Relaxed surfaces of Mo3Pd5 (Pmm2)

Miller indices refer to the conventional cell with roughly a = 3.9 Å, b = 5.6 Å, c = 5.7 Å. A slab's termination, or an adsorbate's site, needn't be the most stable one. Unless it was free, the lattice is the bulk crystal's, which may come from another functional.

A (102) slab (12 Mo and 20 Pd atoms), relaxed in r2SCAN with the first 16 atoms held:
32
Lattice="5.5541 0 0 0 9.5549 0 0 0 21.5001" pbc="T T F"
Pd 0 1.724 9.635
Pd 2.777 1.677 9.571
Pd 1.377 4.104 9.624
Pd 4.177 4.104 9.624
Mo 0 6.462 9.582
Pd 2.777 6.51 9.647
Mo 1.242 8.855 9.587
Mo 4.312 8.855 9.587
Pd 1.377 1.008 11.905
Pd 4.177 1.008 11.905
Mo 0 3.366 11.864
Pd 2.777 3.414 11.929
Mo 1.242 5.758 11.869
Mo 4.312 5.758 11.869
Pd 2.777 8.135 11.853
Pd 0 8.182 11.917
Pd 2.777 0.173 7.33
Pd 2.777 4.734 7.305
Pd 0 4.919 7.332
Mo 0 0.039 7.399
Mo 1.154 2.446 7.415
Mo 4.4 2.446 7.415
Pd 1.385 7.309 7.351
Pd 4.17 7.309 7.351
Pd 2.777 0.184 14.138
Mo 0 0.427 14.1
Mo 1.222 2.557 14.081
Mo 4.333 2.557 14.081
Pd 1.387 7.353 14.136
Pd 4.167 7.353 14.136
Pd 2.777 4.943 14.158
Pd 0 4.996 14.182

A (102) slab (12 Mo and 20 Pd atoms), relaxed in r2SCAN with the first 16 atoms held:
32
Lattice="5.5541 0 0 0 9.5549 0 0 0 21.5001" pbc="T T F"
Mo 0 0.039 6.149
Pd 2.777 0.173 6.08
Pd 2.777 4.734 6.055
Pd 0 4.919 6.082
Pd 1.385 7.309 6.101
Pd 4.17 7.309 6.101
Mo 1.154 2.446 6.165
Mo 4.4 2.446 6.165
Pd 2.777 1.677 8.321
Mo 0 6.462 8.332
Mo 1.242 8.855 8.337
Mo 4.312 8.855 8.337
Pd 0 1.724 8.385
Pd 1.377 4.104 8.374
Pd 4.177 4.104 8.374
Pd 2.777 6.51 8.397
Pd 1.384 1.013 10.616
Pd 4.17 1.013 10.616
Pd 2.777 3.45 10.633
Pd 2.777 8.139 10.572
Pd 0 8.192 10.627
Mo 0 3.366 10.653
Mo 1.234 5.797 10.691
Mo 4.32 5.797 10.691
Mo 0 0.444 12.815
Mo 1.233 2.567 12.813
Mo 4.321 2.567 12.813
Pd 2.777 0.193 12.859
Pd 2.777 4.949 12.922
Pd 1.384 7.371 12.886
Pd 4.17 7.371 12.886
Pd 0 4.999 12.982

A (102) slab (12 Mo and 20 Pd atoms), relaxed in r2SCAN with the first 16 atoms held:
32
Lattice="5.5541 0 0 0 9.5549 0 0 0 21.5001" pbc="T T F"
Pd 2.777 0.184 6.112
Mo 0 0.427 6.15
Pd 2.777 4.943 6.092
Pd 0 4.996 6.068
Pd 1.387 7.353 6.114
Pd 4.167 7.353 6.114
Mo 1.222 2.557 6.169
Mo 4.333 2.557 6.169
Pd 1.377 1.008 8.345
Pd 4.177 1.008 8.345
Pd 2.777 3.414 8.321
Pd 0 8.182 8.333
Mo 0 3.366 8.386
Mo 1.242 5.758 8.381
Mo 4.312 5.758 8.381
Pd 2.777 8.135 8.397
Pd 0 1.68 10.544
Pd 2.777 6.464 10.566
Pd 2.777 1.626 10.651
Pd 1.379 4.062 10.664
Pd 4.175 4.062 10.664
Mo 0 6.418 10.661
Mo 1.279 8.801 10.695
Mo 4.276 8.801 10.695
Mo 1.153 2.39 12.799
Mo 4.401 2.39 12.799
Mo 0 9.545 12.841
Pd 2.777 0.127 12.931
Pd 0 4.869 12.94
Pd 1.39 7.252 12.9
Pd 4.165 7.252 12.9
Pd 2.777 4.685 12.966

A (102) slab with S added as an adsorbate (24 Mo, 40 Pd and 1 S atoms), relaxed in r2SCAN with the first 32 atoms held:
65
Lattice="5.5541 9.5549 0 -5.5541 9.5549 0 0 0 21.5001" pbc="T T F"
Mo 0 0.427 6.15
Pd -2.777 4.943 6.092
Pd 2.777 4.943 6.092
Pd 0 4.996 6.068
Pd -4.167 7.353 6.114
Pd -1.387 7.353 6.114
Pd 1.387 7.353 6.114
Pd 4.167 7.353 6.114
Pd -2.777 9.738 6.112
Pd 2.777 9.738 6.112
Mo 0 9.982 6.15
Pd 0 14.551 6.068
Mo -1.222 2.557 6.169
Mo 1.222 2.557 6.169
Mo -1.222 12.112 6.169
Mo 1.222 12.112 6.169
Pd 0 8.182 8.333
Pd -4.177 10.562 8.345
Pd -1.377 10.562 8.345
Pd 1.377 10.562 8.345
Pd 4.177 10.562 8.345
Pd -2.777 12.968 8.321
Pd 2.777 12.968 8.321
Pd 0 17.737 8.333
Mo 0 3.366 8.386
Mo -1.242 5.758 8.381
Mo 1.242 5.758 8.381
Pd -2.777 8.135 8.397
Pd 2.777 8.135 8.397
Mo 0 12.921 8.386
Mo -1.242 15.313 8.381
Mo 1.242 15.313 8.381
Pd -0.017 1.672 10.549
Pd 0.017 11.227 10.549
Mo 0.001 6.403 10.643
Pd -2.777 6.454 10.561
Pd 2.777 6.456 10.583
Pd -2.777 11.189 10.643
Mo -0.001 15.958 10.643
Pd -1.382 4.046 10.662
Pd 1.38 4.057 10.677
Mo -4.278 8.804 10.687
Mo -1.277 8.804 10.687
Mo 1.268 8.802 10.705
Mo 4.286 8.802 10.705
Pd 2.777 11.175 10.67
Pd -1.38 13.612 10.677
Pd 1.382 13.601 10.662
Mo -1.111 2.379 12.816
Mo 1.226 2.431 12.837
Mo 0.004 9.545 12.827
Mo 1.111 11.934 12.816
Mo -1.226 11.986 12.837
Mo -0.004 19.1 12.827
Pd -0.028 4.885 12.914
Pd -4.161 7.262 12.892
Pd -1.393 7.262 12.892
Pd 1.379 7.271 12.899
Pd 4.175 7.271 12.899
Pd -2.777 9.662 12.891
Pd 2.777 14.246 12.948
Pd 0.028 14.44 12.914
Pd 2.777 4.816 13.021
Pd 2.777 9.682 12.953
S -2.777 12.551 14.585

A (102) slab with S added as an adsorbate (24 Mo, 40 Pd and 1 S atoms), relaxed in r2SCAN with the first 32 atoms held:
65
Lattice="5.5541 9.5549 0 -5.5541 9.5549 0 0 0 21.5001" pbc="T T F"
Mo 0 0.427 6.15
Pd -2.777 4.943 6.092
Pd 2.777 4.943 6.092
Pd 0 4.996 6.068
Pd -4.167 7.353 6.114
Pd -1.387 7.353 6.114
Pd 1.387 7.353 6.114
Pd 4.167 7.353 6.114
Pd -2.777 9.738 6.112
Pd 2.777 9.738 6.112
Mo 0 9.982 6.15
Pd 0 14.551 6.068
Mo -1.222 2.557 6.169
Mo 1.222 2.557 6.169
Mo -1.222 12.112 6.169
Mo 1.222 12.112 6.169
Pd 0 8.182 8.333
Pd -4.177 10.562 8.345
Pd -1.377 10.562 8.345
Pd 1.377 10.562 8.345
Pd 4.177 10.562 8.345
Pd -2.777 12.968 8.321
Pd 2.777 12.968 8.321
Pd 0 17.737 8.333
Mo 0 3.366 8.386
Mo -1.242 5.758 8.381
Mo 1.242 5.758 8.381
Pd -2.777 8.135 8.397
Pd 2.777 8.135 8.397
Mo 0 12.921 8.386
Mo -1.242 15.313 8.381
Mo 1.242 15.313 8.381
Pd -0.002 1.665 10.559
Pd -2.777 6.441 10.56
Mo 0 6.408 10.642
Pd 2.777 6.461 10.574
Pd -2.777 11.186 10.644
Pd 0.002 11.22 10.559
Mo 0 15.963 10.642
Pd -1.373 4.036 10.663
Pd 1.389 4.061 10.66
Mo -4.247 8.791 10.686
Mo -1.307 8.791 10.686
Mo 1.275 8.803 10.7
Mo 4.279 8.803 10.7
Pd 2.777 11.169 10.677
Pd -1.389 13.615 10.66
Pd 1.373 13.591 10.663
Mo -1.134 2.362 12.83
Mo 1.216 2.462 12.829
Mo 0.031 9.555 12.798
Mo 5.524 9.555 12.798
Mo 1.134 11.917 12.83
Mo -1.216 12.017 12.829
Pd -0.012 4.877 12.912
Pd -4.161 7.252 12.885
Pd -1.394 7.252 12.885
Pd 1.374 7.26 12.904
Pd 4.18 7.26 12.904
Pd -2.777 9.671 12.92
Pd 0.012 14.432 12.912
Pd 2.777 4.789 12.962
Pd 2.777 9.655 12.957
Pd 2.777 14.237 12.952
S -2.777 11.53 14.567

A (102) slab with S added as an adsorbate (24 Mo, 40 Pd and 1 S atoms), relaxed in r2SCAN with the first 32 atoms held:
65
Lattice="5.5541 9.5549 0 -5.5541 9.5549 0 0 0 21.5001" pbc="T T F"
Mo 0 0.039 6.149
Pd 0 4.919 6.082
Pd -4.17 7.309 6.101
Pd -1.385 7.309 6.101
Pd 1.385 7.309 6.101
Pd 4.17 7.309 6.101
Mo 0 9.594 6.149
Pd -2.777 9.728 6.08
Pd 2.777 9.728 6.08
Pd -2.777 14.289 6.055
Pd 2.777 14.289 6.055
Pd 0 14.474 6.082
Mo -1.154 2.446 6.165
Mo 1.154 2.446 6.165
Mo -1.154 12.001 6.165
Mo 1.154 12.001 6.165
Mo 0 6.462 8.332
Mo -4.312 8.855 8.337
Mo -1.242 8.855 8.337
Mo 1.242 8.855 8.337
Mo 4.312 8.855 8.337
Pd -2.777 11.232 8.321
Pd 2.777 11.232 8.321
Mo 0 16.017 8.332
Pd 0 1.724 8.385
Pd -1.377 4.104 8.374
Pd 1.377 4.104 8.374
Pd -2.777 6.51 8.397
Pd 2.777 6.51 8.397
Pd 0 11.279 8.385
Pd -1.377 13.659 8.374
Pd 1.377 13.659 8.374
Pd -2.776 8.132 10.569
Pd 2.776 8.132 10.569
Pd 0 8.185 10.624
Pd -4.176 10.545 10.633
Pd 4.176 10.545 10.633
Pd -1.383 10.568 10.618
Pd 1.383 10.568 10.618
Mo 0 12.927 10.648
Pd -2.776 13.004 10.601
Pd 2.776 13.004 10.601
Pd 0 17.735 10.638
Mo 0 3.318 10.74
Mo -1.231 5.79 10.685
Mo 1.231 5.79 10.685
Mo -1.233 15.352 10.698
Mo 1.233 15.352 10.698
Mo -1.384 2.577 12.776
Mo 1.384 2.577 12.776
Pd -2.749 9.732 12.85
Pd 2.749 9.732 12.85
Mo 0 9.998 12.82
Mo -1.226 12.136 12.821
Mo 1.226 12.136 12.821
Mo 0 0.43 12.909
Pd -2.786 4.959 12.901
Pd 2.786 4.959 12.901
Pd -4.17 7.382 12.884
Pd -1.378 7.354 12.882
Pd 1.378 7.354 12.882
Pd 4.17 7.382 12.884
Pd 0 4.968 12.981
Pd 0 14.565 12.997
S 0 2.026 14.663
